Relaxed structures from a DFT study of O on As's site at the As core of the 30° Shockley partial in GaAs (F-43m)

They can include metastable forms and reference structures, such as a clean host or a free molecule. Learned potentials proposed many of the starting structures, and made any amorphous part.

The defect in the dipole's cell (As287Ga288O, charge +1), relaxed in r2SCAN:
576
Lattice="21.4436 -19.6645 0.9696 20.3312 19.6645 -0.8532 0 0 16.0337" pbc="T T T"
As 12.495 9.407 -0.344
Ga 28.722 10.222 -0.298
As 17.195 6.13 -0.181
As 24.154 6.118 -0.174
Ga 19.513 6.935 -0.172
Ga 26.46 6.934 -0.22
As 26.426 9.385 -0.228
Ga 14.822 10.221 -0.199
Ga 21.809 10.211 -0.176
As 14.855 12.677 -0.185
Ga 24.12 13.48 -0.152
Ga 17.259 3.677 -0.12
As 19.496 9.389 -0.13
As 21.809 12.662 -0.118
Ga 17.181 13.492 -0.097
As 24.14 15.932 -0.075
As 17.255 15.942 -0.028
Ga 19.585 16.779 -0.01
As 12.969 -0.457 0.141
Ga 15.214 0.411 0.052
Ga 26.857 -2.857 0.236
Ga 12.987 -2.919 0.286
As 29.295 -6.935 0.409
As 31.645 -3.586 0.403
Ga 10.729 -6.307 0.467
Ga 31.621 -6.066 0.509
As 10.757 -3.897 0.474
As 8.39 -7.009 0.592
Ga 6.103 -2.899 0.719
Ga 34.001 -2.809 0.876
As 6.143 -0.426 0.86
Ga 3.906 0.444 0.968
As 41.228 -0.426 1.103
Ga 38.935 0.401 1.175
As 4.223 2.886 1.206
As 34.167 -0.369 1.288
Ga 6.585 3.688 1.271
As 6.641 6.146 1.373
Ga 34.489 3.744 1.505
As 34.525 6.187 1.532
Ga 8.986 6.932 1.563
Ga 11.35 10.255 1.646
As 11.429 2.809 1.684
As 32.189 2.993 1.67
As 13.693 6.13 1.725
Ga 29.91 6.995 1.663
As 29.881 9.435 1.689
As 9.585 -0.622 1.762
Ga 13.743 3.674 1.799
Ga 27.68 3.677 1.841
As 20.69 6.111 1.826
As 27.625 6.134 1.776
Ga 16.02 6.939 1.812
Ga 23 6.929 1.829
As 16.011 9.396 1.809
As 22.976 9.382 1.808
Ga 25.281 10.202 1.787
As 25.264 12.651 1.831
As 18.433 2.857 1.906
As 25.383 2.852 1.896
Ga 20.747 3.662 1.904
Ga 18.324 10.215 1.877
As 18.35 12.662 1.9
Ga 20.668 13.487 1.902
As 23.213 -0.412 2.045
As 30.042 -0.407 1.952
Ga 25.518 0.4 2.002
As 20.714 15.94 1.982
Ga 23.029 16.776 1.959
As 16.276 -0.416 2.112
Ga 11.768 0.395 2.075
Ga 18.573 0.407 2.067
As 18.729 -16.797 2.213
Ga 21.041 -15.962 2.179
As 21.039 -3.682 2.19
Ga 16.407 -2.869 2.216
Ga 23.35 -2.865 2.192
As 21.107 -13.506 2.252
Ga 16.497 -12.671 2.311
Ga 23.427 -12.685 2.263
As 16.496 -10.22 2.332
As 23.45 -10.228 2.29
Ga 18.807 -9.406 2.29
Ga 25.774 -9.412 2.335
As 18.785 -6.952 2.273
As 25.764 -6.954 2.308
Ga 21.097 -6.136 2.258
As 14.114 -3.705 2.306
As 28.049 -3.677 2.285
Ga 30.369 -2.819 2.323
Ga 14.152 -6.159 2.351
Ga 28.089 -6.133 2.383
Ga 9.558 -3.011 2.406
Ga 32.17 0.653 2.377
As 30.466 -10.256 2.499
Ga 11.869 -9.443 2.464
As 11.857 -6.999 2.494
As 32.799 -6.936 2.551
Ga 7.235 -6.2 2.611
As 7.252 -3.757 2.667
Ga 7.499 0.415 2.746
Ga 35.139 -6.154 2.781
As 35.195 -3.699 2.861
Ga 37.557 -2.919 2.971
As 2.836 -0.426 2.977
Ga 0.552 0.417 3.041
As 37.796 -0.46 3.166
Ga 35.514 0.357 3.252
As 7.802 2.829 3.263
As 35.619 2.849 3.459
Ga 10.177 3.59 3.611
As 10.172 6.076 3.599
Ga 33.379 6.987 3.558
Ga 31.084 3.846 3.684
As 31.049 6.261 3.673
Ga 12.5 6.936 3.704
As 12.544 9.408 3.681
Ga 28.725 10.222 3.716
As 14.93 2.857 3.845
As 28.841 2.861 3.834
As 17.198 6.129 3.828
As 24.175 6.113 3.822
Ga 19.529 6.921 3.816
Ga 26.475 6.946 3.785
As 26.414 9.396 3.794
Ga 14.899 10.219 3.832
Ga 21.831 10.199 3.809
As 14.861 12.674 3.834
As 21.913 2.872 3.931
Ga 17.253 3.676 3.888
Ga 24.225 3.662 3.894
As 19.528 9.368 3.863
As 21.819 12.657 3.888
Ga 17.207 13.417 3.939
Ga 24.129 13.485 3.85
As 24.184 15.942 3.929
Ga 22.057 0.415 4.042
Ga 28.911 0.38 3.976
As 17.253 15.892 4.011
Ga 19.565 16.766 4.002
As 19.765 -0.409 4.064
As 26.625 -0.421 4.052
Ga 15.058 0.412 4.086
As 22.186 -16.786 4.176
Ga 17.578 -15.966 4.233
Ga 24.515 -15.953 4.187
As 17.576 -3.686 4.218
As 24.527 -3.687 4.22
Ga 19.877 -2.864 4.186
As 12.734 -0.434 4.197
As 17.639 -13.507 4.298
As 24.586 -13.498 4.271
Ga 19.95 -12.685 4.264
Ga 26.918 -12.684 4.335
As 19.963 -10.228 4.291
Ga 15.346 -9.412 4.349
Ga 22.28 -9.41 4.29
As 15.325 -6.963 4.34
As 22.263 -6.955 4.271
Ga 17.629 -6.14 4.28
Ga 24.582 -6.142 4.297
Ga 12.939 -2.884 4.299
Ga 26.845 -2.865 4.253
As 13.045 -10.241 4.434
As 26.953 -10.222 4.354
As 29.297 -6.932 4.413
As 31.658 -3.582 4.404
Ga 29.287 -9.405 4.466
Ga 10.667 -6.143 4.486
Ga 31.626 -6.063 4.508
As 10.635 -3.663 4.499
As 8.377 -6.995 4.603
Ga 6.172 -2.903 4.719
As 6.419 -0.44 4.816
Ga 34.037 -2.844 4.863
Ga 4.094 0.414 4.94
Ga 32.254 0.65 4.86
As 41.155 -0.434 5.134
Ga 38.87 0.411 5.212
As 4.252 2.871 5.204
As 34.377 -0.432 5.281
Ga 6.6 3.675 5.264
As 6.651 6.138 5.368
Ga 34.512 3.748 5.483
As 34.535 6.19 5.541
As 32.228 2.975 5.634
Ga 8.991 6.932 5.561
Ga 11.336 10.259 5.63
As 11.396 2.792 5.717
As 13.686 6.119 5.736
Ga 29.904 7.004 5.704
As 29.882 9.441 5.709
Ga 13.735 3.657 5.818
Ga 27.672 3.682 5.82
As 27.617 6.138 5.789
As 20.695 6.159 5.837
Ga 16.011 6.942 5.819
Ga 23.018 6.918 5.816
As 22.931 9.361 5.82
Ga 25.249 10.196 5.816
As 25.243 12.638 5.846
As 30.241 -0.35 5.946
As 18.442 2.875 5.911
As 25.376 2.856 5.91
Ga 20.744 3.691 5.93
As 16.131 9.388 5.865
Ga 20.666 13.487 5.904
Ga 18.594 0.418 6.042
Ga 25.482 0.402 6.043
Ga 18.566 10.05 6.021
As 18.398 12.552 5.957
As 20.723 15.936 5.979
Ga 23.038 16.774 5.953
As 16.304 -0.41 6.06
As 23.189 -0.413 6.073
As 18.717 -16.791 6.223
Ga 21.033 -15.958 6.19
As 21.037 -3.683 6.205
Ga 16.411 -2.866 6.21
Ga 23.347 -2.867 6.204
As 21.103 -13.502 6.262
Ga 16.504 -12.668 6.318
Ga 23.422 -12.677 6.273
As 16.501 -10.218 6.346
As 23.451 -10.221 6.299
Ga 18.81 -9.405 6.302
Ga 25.777 -9.405 6.345
As 18.785 -6.951 6.288
As 25.773 -6.945 6.316
Ga 14.16 -6.159 6.345
Ga 21.097 -6.138 6.27
As 14.12 -3.704 6.283
As 28.073 -3.658 6.289
Ga 30.397 -2.782 6.32
Ga 11.631 0.39 6.271
Ga 11.872 -9.444 6.438
As 11.863 -7.003 6.434
Ga 28.102 -6.119 6.387
As 30.459 -10.257 6.494
As 32.789 -6.931 6.554
Ga 7.22 -6.217 6.634
Ga 9.522 -3.01 6.625
As 7.221 -3.778 6.714
Ga 35.124 -6.141 6.785
As 35.176 -3.686 6.888
As 2.875 -0.424 6.917
Ga 7.351 0.427 6.95
Ga 37.529 -2.886 6.967
Ga 0.586 0.415 6.994
As 37.709 -0.426 7.209
As 9.521 -0.615 7.252
Ga 35.413 0.44 7.338
As 7.761 2.849 7.292
As 35.602 2.898 7.48
O 19.727 9.231 7.452
Ga 10.151 3.605 7.632
As 10.16 6.085 7.608
Ga 33.373 6.992 7.563
Ga 31.086 3.727 7.671
As 31.07 6.18 7.671
Ga 12.494 6.936 7.707
Ga 19.58 7.246 7.737
As 12.509 9.41 7.66
Ga 21.546 10.041 7.739
Ga 28.715 10.225 7.724
As 28.813 2.885 7.833
As 24.146 6.126 7.85
As 17.276 6.255 7.821
Ga 26.455 6.931 7.8
As 26.412 9.383 7.797
Ga 14.837 10.235 7.767
As 14.848 12.684 7.824
Ga 28.999 0.441 7.91
As 14.991 2.906 7.852
As 21.913 2.87 7.935
Ga 24.223 3.675 7.907
Ga 17.316 3.759 7.894
As 21.722 12.542 7.887
Ga 24.063 13.406 7.863
Ga 17.174 13.481 7.876
As 24.109 15.881 7.94
As 26.699 -0.409 8.029
As 17.258 15.933 7.979
Ga 19.587 16.774 7.998
As 19.723 -0.408 8.079
Ga 22.022 0.409 8.06
Ga 15.233 0.451 8.068
As 22.195 -16.789 8.174
Ga 17.58 -15.961 8.248
Ga 24.524 -15.957 8.184
As 17.56 -3.681 8.227
As 24.538 -3.68 8.226
Ga 19.865 -2.863 8.194
As 12.985 -0.432 8.157
As 17.639 -13.503 8.31
As 24.59 -13.501 8.27
Ga 19.95 -12.683 8.276
Ga 26.924 -12.694 8.335
As 19.968 -10.226 8.301
Ga 22.284 -9.408 8.3
As 22.27 -6.952 8.279
Ga 17.618 -6.137 8.289
Ga 24.59 -6.136 8.303
Ga 12.996 -2.902 8.302
Ga 26.859 -2.857 8.253
As 13.024 -10.222 8.443
As 26.955 -10.229 8.359
Ga 15.335 -9.411 8.359
As 15.311 -6.958 8.35
As 29.294 -6.935 8.422
As 31.642 -3.583 8.414
Ga 29.288 -9.408 8.47
Ga 10.731 -6.301 8.483
Ga 31.619 -6.062 8.516
As 10.764 -3.89 8.491
As 8.389 -7.007 8.609
Ga 6.08 -2.929 8.735
Ga 33.996 -2.805 8.884
As 6.136 -0.447 8.874
Ga 3.906 0.441 8.984
As 41.227 -0.429 9.119
Ga 38.937 0.408 9.182
As 4.224 2.883 9.223
As 34.164 -0.366 9.3
Ga 6.585 3.687 9.286
As 6.641 6.145 9.388
Ga 34.49 3.745 9.52
As 34.527 6.187 9.549
Ga 8.985 6.932 9.575
Ga 11.334 10.262 9.636
As 11.435 2.814 9.698
As 32.191 2.993 9.688
As 13.7 6.138 9.736
Ga 29.908 6.994 9.68
As 29.882 9.434 9.702
As 9.586 -0.621 9.777
Ga 13.751 3.68 9.813
As 27.621 6.133 9.796
As 20.646 6.242 9.792
Ga 16.035 6.927 9.826
As 15.953 9.389 9.816
As 22.841 9.378 9.777
Ga 25.195 10.198 9.769
As 25.243 12.643 9.847
As 18.436 2.882 9.922
As 25.382 2.857 9.916
Ga 20.723 3.743 9.887
Ga 27.68 3.677 9.859
Ga 22.989 6.937 9.862
As 18.331 12.728 9.914
Ga 20.683 13.477 9.914
As 30.042 -0.408 9.969
Ga 25.52 0.404 10.019
As 20.71 15.932 9.992
Ga 23.027 16.766 9.971
As 16.282 -0.401 10.127
As 23.217 -0.411 10.059
Ga 11.769 0.4 10.091
Ga 18.579 0.422 10.08
As 18.732 -16.793 10.227
Ga 21.044 -15.96 10.194
As 21.042 -3.682 10.206
Ga 16.411 -2.859 10.231
Ga 23.353 -2.866 10.208
Ga 18.107 10.365 10.237
As 21.108 -13.505 10.268
Ga 16.499 -12.671 10.328
Ga 23.428 -12.685 10.279
As 16.501 -10.22 10.35
As 23.451 -10.228 10.307
Ga 18.81 -9.405 10.307
As 18.788 -6.952 10.29
As 25.766 -6.955 10.325
Ga 21.1 -6.137 10.274
As 14.118 -3.698 10.321
As 28.051 -3.678 10.302
Ga 30.37 -2.819 10.339
Ga 25.776 -9.413 10.351
Ga 14.155 -6.154 10.366
Ga 28.091 -6.133 10.398
Ga 9.554 -3.011 10.419
Ga 32.17 0.654 10.394
As 30.457 -10.256 10.504
Ga 11.871 -9.441 10.479
As 11.859 -6.997 10.509
As 32.79 -6.93 10.56
Ga 7.223 -6.207 10.623
As 7.245 -3.763 10.683
Ga 35.125 -6.14 10.788
Ga 7.494 0.408 10.758
As 35.188 -3.688 10.869
Ga 37.543 -2.893 10.96
As 2.835 -0.433 10.99
Ga 0.553 0.418 11.054
As 37.792 -0.441 11.168
Ga 35.508 0.365 11.265
As 7.8 2.824 11.276
As 35.618 2.854 11.476
Ga 10.174 3.587 11.625
As 10.17 6.073 11.612
Ga 33.379 6.988 11.573
Ga 31.084 3.846 11.701
As 31.049 6.261 11.688
Ga 12.499 6.929 11.72
As 12.487 9.406 11.678
Ga 28.702 10.221 11.712
Ga 26.461 6.949 11.8
As 26.38 9.399 11.773
Ga 14.8 10.238 11.848
Ga 21.822 10.226 11.845
As 14.833 12.694 11.845
As 14.925 2.856 11.863
As 21.899 2.895 11.911
As 28.841 2.86 11.851
Ga 17.25 3.667 11.913
Ga 24.215 3.67 11.91
As 17.184 6.124 11.852
As 24.157 6.124 11.854
Ga 19.502 6.919 11.851
As 19.507 9.382 11.921
As 21.817 12.672 11.912
Ga 24.134 13.49 11.875
As 24.181 15.946 11.946
Ga 22.051 0.43 12.04
Ga 28.912 0.38 11.993
Ga 17.151 13.515 11.958
As 17.232 15.96 12.006
Ga 19.568 16.772 12.017
As 19.765 -0.407 12.075
As 26.626 -0.422 12.068
Ga 15.057 0.41 12.103
As 22.187 -16.786 12.192
Ga 17.579 -15.966 12.249
Ga 24.516 -15.953 12.203
As 17.577 -3.685 12.232
As 24.529 -3.689 12.235
Ga 19.878 -2.863 12.199
As 12.732 -0.435 12.213
As 17.641 -13.507 12.315
As 24.587 -13.498 12.287
Ga 19.951 -12.685 12.281
As 19.965 -10.227 12.309
Ga 22.282 -9.41 12.308
As 22.264 -6.955 12.288
Ga 17.63 -6.139 12.295
Ga 24.584 -6.143 12.313
Ga 12.937 -2.885 12.314
Ga 26.847 -2.866 12.27
Ga 26.919 -12.684 12.351
As 13.045 -10.241 12.449
As 26.954 -10.222 12.37
Ga 15.347 -9.412 12.365
As 15.326 -6.962 12.355
As 29.298 -6.932 12.43
As 31.659 -3.582 12.421
Ga 29.289 -9.404 12.48
Ga 10.664 -6.144 12.498
Ga 31.625 -6.062 12.526
As 10.632 -3.663 12.512
As 8.372 -6.997 12.613
Ga 6.171 -2.903 12.737
As 6.419 -0.44 12.833
Ga 34.036 -2.841 12.881
Ga 32.255 0.65 12.877
Ga 4.093 0.414 12.954
As 41.157 -0.429 13.147
Ga 38.868 0.41 13.225
As 4.252 2.871 13.22
As 34.379 -0.43 13.296
Ga 6.6 3.676 13.278
As 6.651 6.138 13.384
Ga 34.511 3.751 13.5
As 34.535 6.192 13.557
Ga 8.991 6.93 13.578
As 11.386 2.786 13.732
As 32.227 2.976 13.651
Ga 29.9 7.004 13.716
As 29.868 9.441 13.71
Ga 11.325 10.262 13.661
Ga 13.722 3.647 13.835
Ga 27.668 3.683 13.833
As 13.675 6.112 13.757
As 27.613 6.14 13.799
Ga 16.002 6.932 13.843
As 15.989 9.393 13.839
As 22.955 9.384 13.845
Ga 25.266 10.196 13.814
As 18.438 2.857 13.93
As 25.371 2.855 13.921
Ga 20.748 3.671 13.928
As 20.681 6.126 13.861
Ga 22.996 6.931 13.856
Ga 18.302 10.223 13.928
As 25.256 12.645 13.864
As 18.342 12.673 13.927
Ga 20.665 13.494 13.927
As 30.242 -0.351 13.964
As 20.72 15.945 13.998
Ga 23.038 16.783 13.97
As 16.301 -0.421 14.076
As 23.185 -0.41 14.075
Ga 18.592 0.407 14.056
Ga 25.479 0.401 14.056
As 18.717 -16.791 14.24
Ga 21.033 -15.957 14.206
As 21.037 -3.683 14.22
Ga 16.408 -2.874 14.225
Ga 23.345 -2.864 14.214
As 21.103 -13.501 14.279
Ga 16.504 -12.669 14.334
Ga 23.423 -12.676 14.29
As 23.453 -10.22 14.316
Ga 18.81 -9.405 14.318
As 18.785 -6.951 14.304
As 25.775 -6.945 14.334
Ga 21.097 -6.138 14.286
As 14.116 -3.71 14.299
As 28.075 -3.659 14.307
Ga 30.4 -2.783 14.34
Ga 11.626 0.384 14.288
As 16.5 -10.218 14.363
Ga 11.862 -9.446 14.446
Ga 25.781 -9.404 14.364
As 11.858 -7.005 14.448
Ga 14.156 -6.164 14.359
Ga 28.104 -6.12 14.406
As 30.453 -10.258 14.513
As 32.786 -6.93 14.575
Ga 7.228 -6.214 14.647
Ga 9.523 -3.009 14.639
As 7.225 -3.774 14.731
Ga 35.118 -6.139 14.821
As 35.173 -3.685 14.908
As 2.874 -0.417 14.932
Ga 37.521 -2.873 14.998
Ga 0.584 0.42 15.011
Ga 7.353 0.435 14.964
As 37.708 -0.418 15.229
As 9.517 -0.616 15.27
As 7.76 2.854 15.307
Ga 35.41 0.442 15.357
As 35.599 2.899 15.497
Ga 10.149 3.604 15.65
As 10.156 6.083 15.627
Ga 33.37 6.992 15.579
Ga 31.084 3.728 15.687
As 31.068 6.181 15.685
Ga 12.488 6.933 15.733
As 28.81 2.886 15.847
Ga 28.997 0.441 15.926
As 21.913 2.849 15.945
As 14.947 2.851 15.869
Ga 24.218 3.665 15.921
As 26.697 -0.41 16.043
As 19.722 -0.415 16.096
Ga 22.024 0.397 16.069
As 22.194 -16.785 16.191
Ga 24.524 -15.956 16.201
As 17.557 -3.686 16.244
As 24.535 -3.676 16.24
Ga 19.862 -2.867 16.21
Ga 17.58 -15.964 16.267
As 17.639 -13.505 16.327
As 24.591 -13.5 16.286
Ga 19.95 -12.683 16.293
As 19.968 -10.226 16.318
Ga 22.284 -9.408 16.317
As 22.269 -6.951 16.296
Ga 17.615 -6.141 16.305
Ga 24.588 -6.133 16.32
Ga 26.926 -12.694 16.353
As 26.958 -10.229 16.38
Ga 15.328 -9.413 16.373
As 15.307 -6.96 16.366
As 13.015 -10.221 16.456
Ga 29.293 -9.409 16.496
